Relaxed structures: P4/nmm LaOBr(001) on Pn-3m Cu2O(110)

3 cells of LaOBr(001) on 2 of Cu2O(110), with [100] along [001]; the film is strained by +2.3% and −3.5% in the plane and +1.2% along its normal. The learned potential PET-MAD placed the film on the substrate, for up to three pairs of terminations. DFT then relaxed up to 6 Å on each side of the interface, with the rest of the substrate held and the rest of the film rigid, and the same atoms of each slab alone.

The interface (18 Br, 64 Cu, 18 La and 50 O atoms), relaxed in r2SCAN+rVV10:
150
Lattice="4.2398 0 0 0 11.9919 0 0 0 60.48" pbc="T T F"
Cu 1.817 3.002 7.623
Cu 1.817 8.998 7.623
O 2.245 0.005 8.305
O 0.049 3.002 8.276
O 2.245 6.001 8.305
O 0.049 8.998 8.276
Cu 3.363 1.411 8.434
Cu 3.365 4.595 8.438
Cu 3.363 7.407 8.434
Cu 3.365 10.591 8.438
Cu 1.143 0.005 9.752
Cu 1.143 6.001 9.752
Cu 0.923 2.997 9.939
Cu 0.923 8.993 9.939
O 0.05 0.005 11.252
Cu 3.24 1.518 11.295
O 2.153 3.004 11.319
Cu 3.244 4.486 11.29
O 0.05 6.001 11.252
Cu 3.24 7.514 11.295
O 2.153 9 11.319
Cu 3.244 10.482 11.29
Cu 1.06 0 12.774
Cu 1.06 2.998 12.774
Cu 1.06 5.996 12.774
Cu 1.06 8.994 12.774
O 2.12 0 14.273
Cu 3.18 1.499 14.273
O 0 2.998 14.273
Cu 3.18 4.497 14.273
O 2.12 5.996 14.273
Cu 3.18 7.495 14.273
O 0 8.994 14.273
Cu 3.18 10.493 14.273
Cu 1.06 0 15.772
Cu 1.06 2.998 15.772
Cu 1.06 5.996 15.772
Cu 1.06 8.994 15.772
O 0 0 17.271
Cu 3.18 1.499 17.271
O 2.12 2.998 17.271
Cu 3.18 4.497 17.271
O 0 5.996 17.271
Cu 3.18 7.495 17.271
O 2.12 8.994 17.271
Cu 3.18 10.493 17.271
Cu 1.06 0 18.77
Cu 1.06 2.998 18.77
Cu 1.06 5.996 18.77
Cu 1.06 8.994 18.77
O 2.12 0 20.269
Cu 3.18 1.499 20.269
O 0 2.998 20.269
Cu 3.18 4.497 20.269
O 2.12 5.996 20.269
Cu 3.18 7.495 20.269
O 0 8.994 20.269
Cu 3.18 10.493 20.269
Cu 1.06 0 21.768
Cu 1.06 2.998 21.768
Cu 1.06 5.996 21.768
Cu 1.06 8.994 21.768
O 0 0 23.267
Cu 3.18 1.499 23.267
O 2.12 2.998 23.267
Cu 3.18 4.497 23.267
O 0 5.996 23.267
Cu 3.18 7.495 23.267
O 2.12 8.994 23.267
Cu 3.18 10.493 23.267
Cu 1.06 0 24.766
Cu 1.06 2.998 24.766
Cu 1.06 5.996 24.766
Cu 1.06 8.994 24.766
Cu 3.182 7.489 26.237
Cu 3.18 10.5 26.238
O 2.12 0.012 26.256
Cu 3.206 1.5 26.253
O 0.037 2.998 26.285
Cu 3.207 4.497 26.252
O 2.123 5.985 26.254
O 4.233 8.995 26.253
Cu 0.97 6.048 27.695
Cu 0.962 11.941 27.692
Cu 1.103 2.997 27.797
Cu 1.031 8.992 27.776
Cu 3.208 1.534 29.044
Cu 3.214 4.457 29.041
O 4.168 6.039 29.236
Cu 3.068 7.521 29.154
Cu 3.068 10.457 29.152
O 4.161 11.943 29.235
O 2.154 2.998 29.286
O 2.013 8.989 29.294
Cu 1.483 0.198 30.235
Cu 1.483 5.773 30.24
Br 2.46 0.927 32.266
Br 2.458 5.021 32.265
Br 2.516 8.969 32.373
La 0.378 2.973 33.838
La 0.377 7 33.852
La 0.377 10.937 33.853
O 0.364 0.983 35.045
O 2.488 2.973 34.997
O 0.364 4.962 35.045
O 2.493 6.96 35.067
O 0.378 8.969 35.105
O 2.493 10.977 35.067
La 2.49 0.974 36.26
La 2.49 4.972 36.26
La 2.494 8.969 36.285
Br 0.371 2.973 37.767
Br 0.371 6.97 37.767
Br 0.371 10.967 37.767
Br 2.491 0.974 39.826
Br 2.491 4.971 39.826
Br 2.491 8.969 39.826
La 0.371 2.972 41.331
La 0.371 6.97 41.331
La 0.371 10.967 41.331
O 0.371 0.974 42.549
O 2.491 2.972 42.534
O 0.371 4.971 42.549
O 2.491 6.969 42.534
O 0.371 8.968 42.549
O 2.491 10.967 42.534
La 2.491 0.974 43.752
La 2.491 4.971 43.752
La 2.491 8.968 43.752
Br 0.371 2.973 45.258
Br 0.371 6.97 45.258
Br 0.371 10.967 45.258
Br 2.491 0.974 47.317
Br 2.491 4.971 47.317
Br 2.491 8.969 47.317
La 0.373 2.975 48.816
La 0.373 6.972 48.816
La 0.373 10.97 48.816
O 0.377 0.975 50.041
O 2.499 2.974 50.024
O 0.377 4.972 50.041
O 2.499 6.972 50.024
O 0.377 8.969 50.041
O 2.499 10.969 50.024
La 2.495 0.975 51.243
La 2.495 4.972 51.243
La 2.495 8.97 51.243
Br 0.372 2.978 52.838
Br 0.372 6.975 52.838
Br 0.372 10.972 52.838

The strained slab of P4/nmm LaOBr(001) alone (18 Br, 18 La and 18 O atoms), relaxed in r2SCAN+rVV10:
54
Lattice="4.2398 0 0 0 11.9919 0 0 0 33.6" pbc="T T F"
Br 2.489 0.972 6.51
Br 2.489 4.969 6.51
Br 2.49 8.967 6.51
La 0.369 2.971 8.104
La 0.369 6.968 8.104
La 0.369 10.965 8.104
O 0.369 0.972 9.322
O 2.49 2.971 9.301
O 0.369 4.969 9.322
O 2.49 6.968 9.301
O 0.37 8.967 9.322
O 2.49 10.965 9.301
La 2.489 0.972 10.521
La 2.489 4.969 10.521
La 2.488 8.967 10.521
Br 0.369 2.97 12.026
Br 0.369 6.967 12.026
Br 0.369 10.965 12.026
Br 2.488 0.971 14.086
Br 2.488 4.969 14.086
Br 2.488 8.966 14.086
La 0.368 2.97 15.591
La 0.368 6.967 15.591
La 0.368 10.964 15.591
O 0.368 0.971 16.809
O 2.488 2.97 16.794
O 0.368 4.968 16.809
O 2.488 6.967 16.794
O 0.368 8.966 16.809
O 2.488 10.964 16.794
La 2.489 0.971 18.012
La 2.489 4.968 18.012
La 2.489 8.966 18.012
Br 0.369 2.97 19.517
Br 0.369 6.967 19.517
Br 0.369 10.965 19.517
Br 2.488 0.971 21.577
Br 2.488 4.969 21.577
Br 2.488 8.966 21.577
La 0.37 2.972 23.076
La 0.37 6.97 23.076
La 0.37 10.967 23.076
O 0.375 0.972 24.301
O 2.497 2.972 24.284
O 0.375 4.97 24.301
O 2.497 6.969 24.284
O 0.375 8.967 24.301
O 2.497 10.967 24.284
La 2.493 0.972 25.503
La 2.493 4.97 25.503
La 2.493 8.967 25.503
Br 0.369 2.975 27.098
Br 0.369 6.973 27.098
Br 0.369 10.97 27.098
